Relaxed crystal structures

ScInS3 (I41md), relaxed in r2SCAN:
{"group": "I4_1md", "cell": {"a": 7.582, "c": 32.544}, "sites": [["Sc", "8b", 0, 0.7493, 0], ["Sc", "8b", 0, 0.7301, 0.3305], ["In", "4a", 0, 0, 0.2039], ["In", "4a", 0, 0, 0.5456], ["In", "8b", 0, 0.7699, 0.6669], ["S", "8b", 0, 0.762, 0.7495], ["S", "8b", 0, 0.739, 0.2507], ["S", "8b", 0, 0.7682, 0.0776], ["S", "8b", 0, 0.742, 0.9214], ["S", "8b", 0, 0.7709, 0.4117], ["S", "8b", 0, 0.7258, 0.5856]]}

Y3In5S12 (P21/m), relaxed in r2SCAN:
{"group": "P2_1/m", "cell": {"a": 10.954, "b": 3.889, "c": 21.321, "beta": 96.06}, "sites": [["Y", "2e", 0.0294, 0.25, 0.4119], ["Y", "2e", 0.7131, 0.25, 0.7149], ["Y", "2e", 0.9149, 0.25, 0.2352], ["In", "2e", 0.2396, 0.25, 0.9413], ["In", "2e", 0.3507, 0.25, 0.6666], ["In", "2e", 0.5446, 0.25, 0.1745], ["In", "2e", 0.6509, 0.25, 0.527], ["In", "2e", 0.8339, 0.25, 0.8859], ["S", "2e", 0.0602, 0.25, 0.8591], ["S", "2e", 0.1347, 0.25, 0.038], ["S", "2e", 0.1647, 0.25, 0.2106], ["S", "2e", 0.2785, 0.25, 0.3875], ["S", "2e", 0.2918, 0.25, 0.7827], ["S", "2e", 0.4215, 0.25, 0.5526], ["S", "2e", 0.4866, 0.25, 0.2903], ["S", "2e", 0.6073, 0.25, 0.8424], ["S", "2e", 0.6206, 0.25, 0.0623], ["S", "2e", 0.7989, 0.25, 0.3491], ["S", "2e", 0.8759, 0.25, 0.5087], ["S", "2e", 0.9633, 0.25, 0.6842]]}
